Relaxed point defects in CdZnBe2Te4 (I-4)

Each is one defect in a periodic cell, named by the atoms that it adds and removes. Nearby atoms may have rearranged, and its site needn't be the most stable one. Unless it was free, the lattice is the bulk crystal's, which may come from another functional.

Cd in place of one Te atom (Be12Cd7Te23Zn6, charge -3, atomic moments summing to 0.5 μB), relaxed in r2SCAN:
48
Lattice="3.0152 -9.0455 -5.894 3.0152 9.0455 -5.894 9.0455 -3.0152 5.894" pbc="T T T"
Zn 6.054 -2.982 -8.902
Zn 6.016 3.044 -8.746
Te 7.486 -1.299 -7.48
Te 4.519 1.235 -7.505
Te 4.583 -4.719 -7.427
Be 6.037 0.026 -6.065
Cd 9.067 -2.962 -5.856
Cd 3.113 2.992 -5.853
Be 5.946 -6.024 -5.828
Cd 3.013 -2.992 -5.816
Cd 8.92 2.376 -5.497
Te 7.296 -4.578 -4.359
Te 13.329 -4.55 -4.377
Te 4.809 -1.422 -4.394
Te 10.755 -1.364 -4.365
Te 4.709 -7.473 -4.307
Cd 6.679 1.429 -4.314
Te 4.775 4.611 -4.312
Zn 8.944 0.668 -3.335
Be 6.082 -9.074 -2.967
Zn 9.064 -6.047 -2.992
Be 11.992 -2.963 -3.038
Zn 3.105 0.028 -2.955
Be 6.016 -3.033 -2.864
Be 5.982 3.035 -2.782
Te 10.542 -10.375 -1.556
Te 7.687 -7.799 -1.6
Te 10.485 -4.308 -1.562
Te 7.685 -1.72 -1.611
Te 1.684 -1.753 -1.541
Te 10.599 1.776 -1.455
Te 7.616 4.321 -1.475
Te 4.562 -4.425 -1.418
Te 4.384 1.787 -1.409
Cd 6.102 -0.025 -0.1
Be 9.068 -9.108 -0.042
Be 3.095 -3.089 -0.002
Be 9 -3.037 -0.026
Cd 0.063 -0.045 -0.017
Be 9.112 3.034 -0.013
Te 10.311 -7.624 1.536
Te 7.771 -4.524 1.466
Te 4.359 -1.588 1.5
Te 10.356 -1.597 1.514
Te 7.821 1.566 1.489
Zn 6.081 -3.104 2.9
Be 9.089 -0.011 2.927
Be 9.067 -5.99 2.963

Zn in place of one Te atom (Be12Cd6Te23Zn7, charge +2), loosely relaxed in r2SCAN:
48
Lattice="3.0152 -9.0455 -5.894 3.0152 9.0455 -5.894 9.0455 -3.0152 5.894" pbc="T T T"
Zn 5.99 -3.042 -8.848
Te 7.51 -1.311 -7.476
Te 4.579 1.31 -7.471
Te 4.601 -4.756 -7.413
Be 5.883 -0.199 -6.149
Be 6.028 -6.027 -5.891
Cd 3.033 -2.996 -5.894
Cd 9.011 -3.033 -5.853
Zn 6.745 1.69 -4.66
Te 4.751 -7.475 -4.388
Te 13.353 -4.607 -4.383
Te 10.832 -1.484 -4.411
Te 4.758 4.592 -4.416
Te 7.315 -4.616 -4.349
Te 4.813 -1.369 -4.349
Be 6.032 -9.036 -2.994
Zn 3.026 -6.022 -3.013
Be 12.055 -3.078 -2.96
Be 6.062 -3.024 -2.976
Zn 2.982 0.019 -2.971
Zn 9.039 -6.049 -2.913
Be 5.842 3.324 -2.714
Zn 9.425 -0.292 -2.625
Te 4.473 1.735 -1.562
Te 10.483 -10.316 -1.534
Te 7.577 -7.806 -1.507
Te 4.432 -4.294 -1.548
Te 10.472 -4.295 -1.517
Te 1.584 -1.726 -1.548
Te 7.586 -1.723 -1.521
Te 10.494 1.767 -1.533
Te 7.639 4.321 -1.534
Cd 6.106 -5.957 -0.097
Be 9.079 -9.032 -0.009
Be 3.03 -2.98 -0.029
Be 9.025 -3.033 0.008
Cd 6.042 0.036 0.033
Cd 12.025 -0.03 0.024
Be 9.019 2.995 0.027
Te 10.334 -7.585 1.515
Te 4.297 -1.559 1.507
Te 10.291 -1.578 1.537
Te 7.734 -4.462 1.559
Te 7.76 1.586 1.558
Be 9.074 -6.027 2.926
Zn 6.022 -2.958 2.932
Be 9.036 0.011 2.96
Cd 9.044 -3.012 5.877

Zn in place of one Te atom (Be12Cd6Te23Zn7, charge -2), relaxed in r2SCAN:
48
Lattice="3.0152 -9.0455 -5.894 3.0152 9.0455 -5.894 9.0455 -3.0152 5.894" pbc="T T T"
Zn 6.06 -3.001 -8.869
Te 4.516 1.303 -7.551
Te 7.498 -1.273 -7.486
Te 4.586 -4.714 -7.408
Be 6.124 0.227 -6.128
Cd 3.046 2.976 -5.858
Be 6.081 5.915 -5.906
Be 5.961 -6.003 -5.811
Cd 3.075 -2.897 -5.849
Cd 9.09 -2.932 -5.845
Cd 8.662 2.068 -5.736
Te 13.351 -4.545 -4.359
Te 4.883 -1.332 -4.356
Te 4.716 -7.478 -4.326
Te 7.314 -4.55 -4.349
Te 10.739 -1.308 -4.348
Zn 6.593 1.458 -4.301
Te 4.775 4.543 -4.306
Zn 8.828 0.991 -3.256
Be 11.989 -2.939 -3.058
Be 6.094 -9.093 -3.007
Zn 9.064 -6.004 -2.955
Zn 9.093 5.9 -3.013
Zn 3.003 -5.954 -2.928
Zn 3.074 0.014 -2.932
Be 6.044 -3.017 -2.845
Be 5.976 2.914 -2.753
Te 10.529 -10.407 -1.568
Te 7.686 -7.822 -1.613
Te 10.491 -4.26 -1.553
Te 1.659 -1.78 -1.56
Te 7.688 -1.634 -1.644
Te 7.592 4.299 -1.473
Te 4.565 -4.467 -1.405
Te 4.364 1.75 -1.375
Te 10.592 1.823 -1.448
Be 9.085 -9.117 -0.047
Be 8.96 -3.017 -0.037
Cd 0.069 -0.054 -0.029
Cd 6.081 -0.049 -0.034
Be 9.092 3.057 0.019
Te 7.676 -4.593 1.377
Te 10.351 -7.568 1.471
Te 4.334 -1.644 1.494
Te 10.321 -1.613 1.534
Te 7.796 1.577 1.523
Be 9.047 -5.972 2.898
Be 9.064 -0.013 2.949

Zn in place of one Te atom (Be12Cd6Te23Zn7, charge -4), relaxed in r2SCAN:
48
Lattice="3.0152 -9.0455 -5.894 3.0152 9.0455 -5.894 9.0455 -3.0152 5.894" pbc="T T T"
Zn 6.095 -2.967 -8.889
Zn 6.022 3.045 -8.74
Te 4.572 1.227 -7.467
Te 4.6 -4.715 -7.431
Te 7.51 -1.276 -7.442
Be 5.978 -6.033 -5.852
Cd 9.106 -2.992 -5.87
Be 12.052 -0.037 -5.927
Be 6.125 0.074 -5.947
Cd 3.111 3.044 -5.901
Cd 3.034 -3.001 -5.764
Cd 8.618 2.521 -5.324
Te 7.307 -4.582 -4.366
Te 13.355 -4.577 -4.391
Te 4.83 -1.393 -4.396
Te 10.796 -1.416 -4.365
Te 4.724 -7.468 -4.316
Zn 6.649 1.363 -4.27
Te 4.792 4.646 -4.348
Zn 8.647 0.395 -3.443
Zn 9.042 -6.085 -2.952
Be 12.05 -2.983 -3.025
Zn 3.123 0.048 -2.953
Be 6.089 2.999 -2.966
Be 6.105 -9.041 -2.927
Be 6.021 -3.016 -2.888
Be 12.057 3.024 -2.913
Te 10.524 -10.327 -1.57
Te 10.52 -4.338 -1.556
Te 7.604 -7.722 -1.49
Te 4.54 -4.35 -1.47
Te 7.683 -1.798 -1.543
Te 1.659 -1.721 -1.549
Te 10.53 1.709 -1.534
Te 4.439 1.813 -1.457
Te 7.638 4.302 -1.52
Cd 6.119 -0.012 -0.134
Be 9.039 -3.083 0.01
Be 3.09 -3.027 -0.024
Cd 0.042 -0.006 -0.024
Be 9.132 3.002 -0.048
Te 10.306 -7.64 1.548
Te 7.799 -4.533 1.486
Te 10.386 -1.581 1.5
Te 4.373 -1.548 1.502
Te 7.82 1.564 1.487
Zn 6.096 -3.093 2.886
Be 9.108 -0.002 2.913

Zn in place of one Te atom (Be12Cd6Te23Zn7, charge +1, atomic moments summing to 0.5 μB), loosely relaxed in r2SCAN:
48
Lattice="3.0152 -9.0455 -5.894 3.0152 9.0455 -5.894 9.0455 -3.0152 5.894" pbc="T T T"
Zn 6.004 -3.038 -8.873
Te 7.485 -1.319 -7.497
Te 4.562 1.283 -7.472
Te 4.593 -4.751 -7.424
Be 6.047 -0.041 -6.077
Be 6.035 -6.029 -5.911
Cd 3.058 -2.979 -5.879
Cd 8.991 -3.017 -5.885
Cd 3.005 2.984 -5.877
Cd 8.992 2.998 -5.89
Zn 6.792 1.617 -4.563
Te 4.753 -7.472 -4.39
Te 7.306 -4.6 -4.357
Te 13.336 -4.602 -4.387
Te 10.81 -1.482 -4.41
Te 4.833 -1.351 -4.366
Te 4.752 4.596 -4.401
Be 6.022 -9.054 -2.985
Zn 2.999 -6.045 -2.998
Be 12.052 -3.063 -2.96
Be 6.038 -3.018 -2.979
Zn 3.034 0.032 -2.951
Zn 9.006 -6.036 -2.905
Be 6.047 3.168 -2.892
Zn 9.402 -0.262 -2.643
Te 1.584 -1.716 -1.559
Te 4.493 1.776 -1.575
Te 10.477 -10.311 -1.535
Te 7.553 -7.794 -1.489
Te 4.425 -4.312 -1.54
Te 10.464 -4.298 -1.52
Te 7.585 -1.724 -1.524
Te 10.489 1.773 -1.522
Te 7.625 4.347 -1.51
Be 9.064 -9.027 -0.007
Be 3.004 -3 -0.029
Be 9.021 -3.035 0.009
Cd 6.014 0.049 0.014
Be 9 3.018 0.019
Te 10.335 -7.577 1.509
Te 7.71 -4.478 1.539
Te 4.294 -1.566 1.504
Te 10.302 -1.584 1.539
Te 7.742 1.593 1.562
Be 9.064 -6.02 2.922
Zn 6.016 -2.976 2.946
Be 9.035 0.011 2.954
Cd 9.04 -3.012 5.882

Zn in place of one Te atom (Be12Cd6Te23Zn7, charge -1, atomic moments summing to 0.5 μB), relaxed in r2SCAN:
48
Lattice="3.0152 -9.0455 -5.894 3.0152 9.0455 -5.894 9.0455 -3.0152 5.894" pbc="T T T"
Zn 6.038 -3.045 -8.925
Te 7.507 -1.316 -7.544
Te 4.56 1.335 -7.534
Te 4.601 -4.696 -7.394
Be 6.259 0.257 -6.152
Cd 8.067 2.097 -6.203
Cd 9.087 -2.959 -5.891
Be 6.009 -5.978 -5.832
Cd 3.173 -2.825 -5.829
Te 4.733 -7.45 -4.362
Te 13.345 -4.563 -4.396
Te 10.768 -1.352 -4.354
Te 4.786 4.538 -4.382
Te 7.34 -4.532 -4.339
Te 5.016 -1.157 -4.338
Zn 7.017 1.267 -3.947
Be 6.099 -9.071 -3.016
Zn 2.981 -5.928 -3.007
Be 12.034 -2.975 -3.004
Zn 8.934 0.144 -2.957
Zn 9.038 -5.996 -2.878
Be 6.1 -2.962 -2.89
Zn 3.066 0.062 -2.912
Be 5.999 3.025 -2.822
Te 10.472 -10.33 -1.56
Te 1.611 -1.731 -1.576
Te 7.561 -7.741 -1.52
Te 4.506 -4.327 -1.531
Te 10.517 -4.251 -1.507
Te 7.678 -1.752 -1.457
Te 10.53 1.749 -1.51
Te 7.623 4.313 -1.515
Te 4.432 1.788 -1.424
Be 9.044 -9.019 -0.038
Be 3.033 -3.053 -0.046
Cd 0.024 0.009 -0.045
Cd 6.069 0.001 0.002
Cd 12.046 -0.027 0.006
Be 9.064 3.019 -0.012
Be 8.991 -3.11 0.095
Te 10.363 -7.5 1.441
Te 7.613 -4.648 1.394
Te 4.323 -1.612 1.486
Te 10.315 -1.592 1.569
Te 7.766 1.609 1.556
Be 9.004 -5.982 2.889
Zn 6.1 -3.097 2.861
Be 9.045 0.023 2.97

Zn in place of one Te atom (Be12Cd6Te23Zn7, charge -3, atomic moments summing to 0.5 μB), relaxed in r2SCAN:
48
Lattice="3.0152 -9.0455 -5.894 3.0152 9.0455 -5.894 9.0455 -3.0152 5.894" pbc="T T T"
Zn 6.06 -2.964 -8.879
Zn 6.014 3.088 -8.776
Te 7.505 -1.266 -7.462
Te 4.544 1.277 -7.504
Te 4.584 -4.71 -7.423
Be 6.144 0.184 -6.021
Cd 9.095 -2.957 -5.856
Be 12.072 -0.061 -5.938
Cd 3.08 3.007 -5.866
Be 5.962 -6.013 -5.833
Cd 3.051 -2.947 -5.801
Cd 8.602 2.17 -5.643
Te 7.305 -4.56 -4.359
Te 13.338 -4.547 -4.378
Te 4.862 -1.349 -4.389
Te 4.709 -7.467 -4.323
Te 10.758 -1.349 -4.349
Te 4.762 4.622 -4.323
Zn 6.627 1.416 -4.234
Zn 8.758 0.744 -3.278
Be 6.094 -9.072 -2.983
Zn 9.057 -6.03 -2.965
Be 12.009 -2.949 -3.034
Zn 3.099 0.033 -2.954
Be 6.027 -3.004 -2.87
Be 5.993 2.986 -2.853
Te 10.526 -10.371 -1.572
Te 7.66 -7.786 -1.583
Te 10.495 -4.294 -1.553
Te 1.652 -1.751 -1.569
Te 7.692 -1.716 -1.6
Te 10.571 1.779 -1.479
Te 7.61 4.307 -1.505
Te 4.553 -4.396 -1.44
Te 4.391 1.789 -1.418
Cd 6.097 -0.027 -0.09
Be 3.069 -3.074 -0.026
Be 8.976 -3.063 -0.008
Cd 0.056 -0.031 -0.036
Be 9.105 3.039 -0.017
Te 7.694 -4.59 1.405
Te 10.322 -7.604 1.501
Te 4.347 -1.596 1.488
Te 10.343 -1.601 1.515
Te 7.807 1.578 1.501
Be 9.03 -5.989 2.918
Zn 6.09 -3.115 2.873
Be 9.082 -0.006 2.928

Be in place of one Te atom (Be13Cd6Te23Zn6, charge +2), relaxed in r2SCAN:
48
Lattice="3.0152 -9.0455 -5.894 3.0152 9.0455 -5.894 9.0455 -3.0152 5.894" pbc="T T T"
Zn 6.053 -3.039 -8.944
Te 7.533 -1.335 -7.52
Te 4.571 1.33 -7.501
Te 4.68 -4.739 -7.423
Be 5.8 -0.305 -6.331
Be 12.051 -0.008 -5.862
Be 6.033 -5.977 -5.817
Cd 9.102 -2.974 -5.848
Te 4.769 -7.471 -4.404
Te 7.376 -4.586 -4.364
Te 13.324 -4.546 -4.366
Te 4.825 4.51 -4.422
Te 4.931 -1.269 -4.321
Te 10.65 -1.275 -4.313
Zn 8.715 0.477 -3.149
Be 6.043 -9.02 -3.003
Zn 3.037 -6.026 -3.018
Be 11.988 -2.928 -3
Zn 2.918 0.013 -2.983
Be 6.427 0.378 -2.965
Zn 9.08 -6.034 -2.924
Be 6.089 -3.064 -2.939
Be 6.049 3.131 -2.827
Te 4.442 -4.3 -1.568
Te 7.624 -1.718 -1.581
Te 4.56 1.67 -1.6
Te 10.476 1.778 -1.569
Te 10.488 -10.302 -1.498
Te 7.62 -7.801 -1.539
Te 10.494 -4.24 -1.516
Te 1.608 -1.73 -1.52
Te 7.646 4.329 -1.516
Cd 6.282 -5.826 -0.216
Cd 12.034 -6.058 -0.071
Be 3.047 -3.02 -0.011
Cd 12.021 0.022 -0.044
Be 9.088 3.039 -0.008
Be 9.076 -2.986 0.051
Cd 6.108 -0.058 0.118
Te 10.344 -7.572 1.525
Te 4.292 -1.584 1.529
Te 10.316 -1.511 1.543
Te 7.803 1.613 1.544
Te 7.786 -4.404 1.584
Be 9.072 -6.015 2.964
Zn 6.035 -2.957 2.974
Be 9.037 0.035 2.994
Cd 9.039 -3.019 5.884

Be in place of one Te atom (Be13Cd6Te23Zn6, charge +4), relaxed in r2SCAN:
48
Lattice="3.0152 -9.0455 -5.894 3.0152 9.0455 -5.894 9.0455 -3.0152 5.894" pbc="T T T"
Zn 6.088 -3.015 -8.922
Te 7.595 -1.334 -7.516
Te 4.619 1.318 -7.502
Te 4.663 -4.69 -7.435
Be 5.825 -0.339 -6.398
Cd 9.087 -3.034 -5.877
Cd 3.089 3.045 -5.926
Be 5.844 -5.854 -5.717
Te 4.764 -7.478 -4.371
Te 7.37 -4.591 -4.358
Te 13.4 -4.612 -4.38
Te 10.891 -1.498 -4.444
Te 4.891 -1.433 -4.448
Te 4.837 4.61 -4.436
Be 4.952 0.466 -3.238
Be 6.092 -9 -2.998
Zn 3.075 -6.006 -2.997
Be 12.119 -3.059 -3.006
Zn 2.514 -0.035 -2.95
Zn 9.075 -6.041 -2.913
Be 6.143 -3.062 -2.926
Zn 9.502 -0.308 -2.669
Be 5.9 3.55 -2.646
Te 4.47 -4.255 -1.572
Te 10.493 -4.223 -1.561
Te 10.513 1.758 -1.553
Te 10.549 -10.265 -1.543
Te 7.646 -7.806 -1.518
Te 1.543 -1.795 -1.453
Te 7.636 -1.703 -1.545
Te 4.62 1.829 -1.505
Te 7.762 4.378 -1.543
Cd 6.376 -5.738 -0.28
Cd 11.887 -6.12 -0.16
Cd 12.032 -12.018 0.007
Be 9.127 -9.028 -0.007
Be 3.128 -2.966 -0.001
Be 9.072 -2.988 0.005
Be 9.09 3.014 0.01
Cd 6.18 -0.013 0.126
Te 4.345 -1.521 1.505
Te 10.3 -1.428 1.466
Te 10.352 -7.599 1.553
Te 7.839 -4.386 1.587
Te 7.816 1.66 1.559
Be 9.073 -6.041 2.922
Zn 6.097 -2.885 2.912
Be 9.056 0.091 2.978

Be in place of one Te atom (Be13Cd6Te23Zn6, charge -2), loosely relaxed in r2SCAN:
48
Lattice="3.0152 -9.0455 -5.894 3.0152 9.0455 -5.894 9.0455 -3.0152 5.894" pbc="T T T"
Zn 6.049 -3.026 -8.941
Te 7.487 -1.306 -7.527
Te 4.558 1.332 -7.544
Te 4.611 -4.66 -7.362
Be 6.212 0.267 -6.147
Cd 9.13 -2.97 -5.916
Be 6.019 -5.96 -5.796
Cd 3.209 -2.777 -5.788
Cd 8.196 1.834 -5.745
Te 13.338 -4.569 -4.418
Te 10.786 -1.352 -4.356
Te 4.757 4.551 -4.378
Te 4.741 -7.431 -4.322
Te 7.351 -4.499 -4.308
Te 5.074 -1.075 -4.235
Be 6.724 1.067 -4.071
Zn 8.702 0.358 -3.218
Be 6.093 -9.058 -2.976
Be 12.045 -2.963 -3.036
Be 6.01 2.793 -3.036
Zn 9.094 5.926 -2.99
Zn 3.032 -5.896 -2.921
Zn 9.031 -5.982 -2.85
Be 6.11 -2.973 -2.788
Zn 3.063 0.1 -2.836
Te 10.482 1.731 -1.565
Te 7.57 4.246 -1.574
Te 10.495 -10.329 -1.549
Te 7.556 -7.731 -1.461
Te 10.539 -4.234 -1.481
Te 1.626 -1.741 -1.548
Te 7.716 -1.703 -1.459
Te 4.578 -4.386 -1.409
Te 4.427 1.828 -1.389
Be 9.075 -9.033 -0.015
Be 3.053 -3.074 -0.022
Cd 0.049 0.017 -0.018
Cd 6.064 0.005 0.002
Cd 12.047 0.004 -0.026
Be 9.049 3.022 -0.049
Be 9.002 -3.06 0.107
Te 7.645 -4.618 1.422
Te 10.411 -7.491 1.477
Te 4.33 -1.6 1.517
Te 10.341 -1.559 1.591
Te 7.761 1.622 1.577
Be 9.012 -5.984 2.915
Be 9.056 0.045 2.989

Be in place of one Te atom (Be13Cd6Te23Zn6, charge -4), relaxed in r2SCAN:
48
Lattice="3.0152 -9.0455 -5.894 3.0152 9.0455 -5.894 9.0455 -3.0152 5.894" pbc="T T T"
Zn 6.101 -2.97 -8.863
Zn 6.006 3.069 -8.751
Te 4.588 -4.707 -7.417
Te 7.501 -1.253 -7.417
Te 4.59 1.258 -7.435
Be 5.99 -6.03 -5.86
Cd 9.104 -2.997 -5.876
Be 12.018 -0.02 -5.913
Be 6.213 0.189 -5.853
Cd 3.077 3.056 -5.9
Cd 3.052 -2.973 -5.73
Cd 8.412 2.499 -5.318
Te 7.3 -4.569 -4.356
Te 13.361 -4.566 -4.373
Te 4.856 -1.347 -4.383
Te 4.789 4.633 -4.354
Te 4.722 -7.453 -4.316
Te 10.771 -1.405 -4.339
Be 6.796 1.298 -4.216
Zn 8.576 0.393 -3.391
Be 6.183 2.896 -3.09
Be 12.054 -2.968 -2.989
Be 6.094 -9.034 -2.915
Zn 9.015 -6.071 -2.914
Be 6.01 -2.995 -2.883
Zn 3.118 0.052 -2.945
Be 12.023 3.034 -2.922
Te 10.496 -10.317 -1.558
Te 1.623 -1.703 -1.552
Te 7.556 -7.698 -1.455
Te 4.517 -4.332 -1.468
Te 10.513 -4.326 -1.533
Te 7.676 -1.791 -1.527
Te 10.494 1.715 -1.536
Te 4.448 1.819 -1.481
Te 7.627 4.293 -1.532
Cd 6.092 -0.002 -0.117
Be 9.021 -3.083 0.031
Be 3.055 -3.012 -0.026
Cd 0.027 0.014 -0.017
Be 9.113 3.021 -0.035
Te 10.288 -7.623 1.548
Te 7.743 -4.558 1.462
Te 10.364 -1.578 1.52
Te 4.352 -1.544 1.514
Te 7.793 1.583 1.507
Zn 6.091 -3.096 2.891
Be 9.083 0.011 2.928

Be in place of one Te atom (Be13Cd6Te23Zn6, charge +3, atomic moments summing to 0.4 μB), relaxed in r2SCAN:
48
Lattice="3.0152 -9.0455 -5.894 3.0152 9.0455 -5.894 9.0455 -3.0152 5.894" pbc="T T T"
Zn 6.005 -2.982 -8.944
Te 7.519 -1.307 -7.523
Te 4.571 1.346 -7.516
Te 4.704 -4.74 -7.425
Be 5.785 -0.287 -6.346
Cd 9.057 -2.981 -5.881
Be 6.046 -5.992 -5.822
Te 4.74 4.624 -4.473
Te 4.777 -7.475 -4.42
Te 7.38 -4.604 -4.36
Te 13.311 -4.534 -4.397
Te 10.713 -1.359 -4.365
Te 4.934 -1.268 -4.332
Zn 3.041 -6.035 -3.058
Be 6.037 -9.006 -3.008
Be 6.047 -3.099 -2.985
Be 12.015 -2.963 -2.995
Zn 2.922 0.018 -2.992
Zn 8.977 0.082 -2.961
Zn 9.091 -6.032 -2.909
Be 6.403 0.07 -2.742
Be 5.831 3.465 -2.725
Te 4.646 1.664 -1.668
Te 4.413 -4.293 -1.59
Te 1.586 -1.715 -1.556
Te 10.449 1.778 -1.58
Te 7.654 4.365 -1.551
Te 10.498 -10.274 -1.514
Te 7.613 -7.792 -1.542
Te 10.51 -4.245 -1.501
Te 7.574 -1.778 -1.52
Cd 6.326 -5.753 -0.295
Cd 12.039 -6.095 -0.078
Be 3.039 -2.966 -0.052
Cd 12.016 0.019 -0.064
Be 9.049 -9.027 0.01
Be 9.056 3.044 -0.018
Be 9.148 -3.032 0.122
Cd 6.104 0 0.208
Te 10.334 -7.571 1.518
Te 4.28 -1.562 1.511
Te 10.333 -1.491 1.546
Te 7.772 -4.396 1.584
Te 7.828 1.638 1.561
Be 9.059 -6.02 2.933
Zn 6.039 -2.902 2.957
Be 9.059 0.05 3.001
Cd 9.037 -3.003 5.862

Be in place of one Te atom (Be13Cd6Te23Zn6, charge +1, atomic moments summing to 0.5 μB), relaxed in r2SCAN:
48
Lattice="3.0152 -9.0455 -5.894 3.0152 9.0455 -5.894 9.0455 -3.0152 5.894" pbc="T T T"
Zn 6.137 -3.133 -8.968
Te 7.552 -1.374 -7.513
Te 4.604 1.311 -7.531
Te 4.664 -4.722 -7.402
Be 5.81 -0.323 -6.338
Be 12.095 -0.054 -5.892
Be 6.008 -5.964 -5.78
Cd 9.155 -2.956 -5.8
Cd 8.982 2.816 -5.674
Te 4.78 -7.489 -4.375
Te 13.414 -4.629 -4.388
Te 4.863 4.394 -4.439
Te 7.375 -4.57 -4.348
Te 10.789 -1.342 -4.326
Te 4.938 -1.225 -4.29
Zn 8.23 1.614 -3.36
Be 12.079 -2.98 -3.088
Be 6.088 -9.029 -2.963
Zn 3.095 -5.982 -2.987
Zn 2.896 0.024 -2.954
Zn 9.049 -6.045 -2.894
Be 6.104 -3.062 -2.891
Be 6.155 2.851 -2.875
Be 6.321 0.366 -2.713
Te 7.643 -1.557 -1.718
Te 10.42 1.782 -1.685
Te 10.497 -4.197 -1.567
Te 10.528 -10.33 -1.539
Te 7.616 -7.779 -1.485
Te 4.562 -4.376 -1.481
Te 1.63 -1.779 -1.528
Te 4.463 1.684 -1.509
Te 7.626 4.294 -1.523
Cd 12.005 -6.009 -0.076
Cd 12.003 0.026 -0.144
Be 3.084 -3.099 -0.021
Be 9.071 -2.919 -0.014
Cd 0.032 -0.018 -0.025
Be 9.115 3.022 -0.034
Cd 6.085 -0.095 0.151
Te 10.377 -7.572 1.521
Te 7.796 -4.404 1.458
Te 10.333 -1.489 1.509
Te 7.791 1.608 1.538
Te 4.294 -1.631 1.554
Be 9.062 -5.973 2.912
Zn 6.087 -3.031 2.941
Be 9.05 0.038 2.975

Be in place of one Te atom (Be13Cd6Te23Zn6, charge -1, atomic moments summing to 0.5 μB), loosely relaxed in r2SCAN:
48
Lattice="3.0152 -9.0455 -5.894 3.0152 9.0455 -5.894 9.0455 -3.0152 5.894" pbc="T T T"
Zn 6.066 -3.054 -8.939
Te 4.555 1.347 -7.568
Te 7.505 -1.316 -7.541
Te 4.635 -4.681 -7.371
Be 6.202 0.234 -6.206
Cd 9.116 -2.956 -5.894
Cd 8.103 2.015 -5.885
Be 6.072 5.966 -5.914
Be 6.057 -5.964 -5.816
Cd 3.179 -2.814 -5.837
Te 4.768 -7.449 -4.365
Te 13.346 -4.559 -4.39
Te 4.807 4.491 -4.383
Te 7.365 -4.51 -4.313
Te 10.709 -1.303 -4.332
Te 5.093 -1.078 -4.265
Be 6.745 1 -4.143
Be 6.102 -9.059 -2.99
Zn 3.034 -5.914 -2.992
Be 12.01 -2.939 -3.033
Zn 8.641 0.431 -3.013
Zn 3.058 0.08 -2.864
Be 6.09 2.854 -2.91
Zn 9.024 -5.99 -2.834
Be 6.145 -2.98 -2.806
Te 1.635 -1.748 -1.55
Te 10.473 -10.324 -1.533
Te 7.525 -7.727 -1.457
Te 10.53 -4.227 -1.486
Te 10.495 1.753 -1.53
Te 7.609 4.27 -1.543
Te 4.556 -4.382 -1.448
Te 7.711 -1.714 -1.438
Te 4.473 1.777 -1.407
Be 9.033 -9.027 -0.004
Cd 0.042 0.012 -0.031
Cd 12.036 -0.024 -0.018
Be 9.061 3.029 -0.002
Be 9.009 -3.074 0.117
Cd 6.079 -0.023 0.053
Te 7.634 -4.623 1.416
Te 10.392 -7.493 1.466
Te 4.327 -1.616 1.522
Te 10.331 -1.569 1.601
Te 7.765 1.623 1.599
Be 9.016 -5.973 2.907
Zn 6.1 -3.099 2.89
Be 9.047 0.036 3.006

One interstitial Be atom (Be25Cd12Te48Zn12, charge +2), relaxed in r2SCAN:
97
Lattice="-9.0455 -9.0455 -5.894 9.0455 -9.0455 -5.894 6.0304 -6.0304 11.7881" pbc="T T T"
Te 1.723 -16.531 -10.252
Zn 0.001 -15.09 -8.848
Te 1.452 -19.378 -7.41
Te -4.593 -13.342 -7.389
Te 1.399 -13.32 -7.418
Cd 3.002 -15.077 -6.036
Be 6.041 -12.016 -5.952
Be -0.02 -12.064 -5.854
Cd 9.02 -9.078 -5.859
Cd -3.018 -9.047 -5.858
Cd 3.01 -9.023 -5.871
Te 4.757 -19.563 -4.352
Te 1.256 -10.597 -4.351
Te 1.339 -16.616 -4.253
Te -1.296 -13.499 -4.33
Te 4.677 -13.545 -4.258
Te 7.264 -10.661 -4.325
Te -4.759 -10.625 -4.345
Te -1.289 -7.46 -4.341
Te 4.745 -7.477 -4.325
Be 3.009 -15.081 -3.062
Zn 3.026 -18.26 -2.882
Be -0.099 -15.064 -2.882
Be 6.116 -15.092 -2.884
Zn -3.045 -12.066 -2.917
Zn 9.055 -12.064 -2.94
Zn 3.004 -11.891 -2.899
Be -6.038 -9.052 -2.944
Be -0.005 -9.013 -2.918
Be 6.025 -9.043 -2.919
Zn -3.028 -6.023 -2.939
Zn 3.017 -6.013 -2.924
Te 4.446 -22.403 -1.498
Te -1.601 -16.38 -1.491
Te 4.441 -16.368 -1.484
Te 1.584 -13.783 -1.49
Te 7.623 -13.782 -1.487
Te -1.596 -10.311 -1.529
Te 4.483 -10.299 -1.458
Te -4.442 -7.791 -1.523
Te 1.573 -7.753 -1.507
Te 7.612 -7.752 -1.508
Te -1.592 -4.312 -1.498
Be 9.019 -9.097 -0.059
Be 9.056 -15.083 0.025
Cd 12.042 -12.089 0.022
Be -3.021 -9.047 0.035
Be 3.002 -9.018 0.029
Cd 0.003 -6.03 0.031
Cd 6.016 -6.034 0.026
Be 3.008 -3.019 0.027
Cd 6.126 -18.237 0.127
Be 3.012 -15.073 0.124
Cd 6.055 -12.056 0.056
Cd -0.115 -11.943 0.146
Te 7.749 -16.503 1.55
Te 4.263 -19.678 1.561
Te 1.722 -16.52 1.581
Te -1.743 -13.678 1.556
Te 10.318 -13.65 1.566
Te 4.31 -13.627 1.576
Te 1.755 -10.482 1.559
Te 7.801 -10.447 1.569
Te -1.737 -7.614 1.558
Te 4.284 -7.599 1.558
Te 1.734 -4.459 1.554
Be 3.006 -18.09 2.996
Be 9.035 -18.099 2.953
Zn -0.01 -15.087 3.008
Zn 6.026 -15.082 3.001
Zn 12.066 -15.09 2.966
Be -3.027 -12.099 2.974
Be 3.013 -12.069 2.992
Be 9.042 -12.075 2.972
Zn 6 -9.054 2.963
Zn 0.007 -9.043 2.977
Be 3.004 -6.033 2.979
Te 4.585 -16.816 4.4
Te 10.586 -16.812 4.381
Te 1.438 -13.351 4.394
Te 7.462 -13.332 4.389
Te -1.431 -10.811 4.354
Te 4.588 -10.785 4.391
Te 10.584 -10.811 4.436
Te 1.438 -7.32 4.396
Te 4.581 -4.76 4.392
Be -0.003 -12.079 5.913
Be 6.024 -12.057 5.923
Be 12.056 -12.092 5.928
Cd 3.007 -9.063 5.922
Be 6.005 -6.047 5.918
Cd 9.028 -9.041 5.951
Te 1.259 -10.631 7.442
Te 4.739 -7.487 7.45
Te 7.296 -10.626 7.46
Be 6.021 -9.048 8.873
Te 7.59 -7.777 10.294
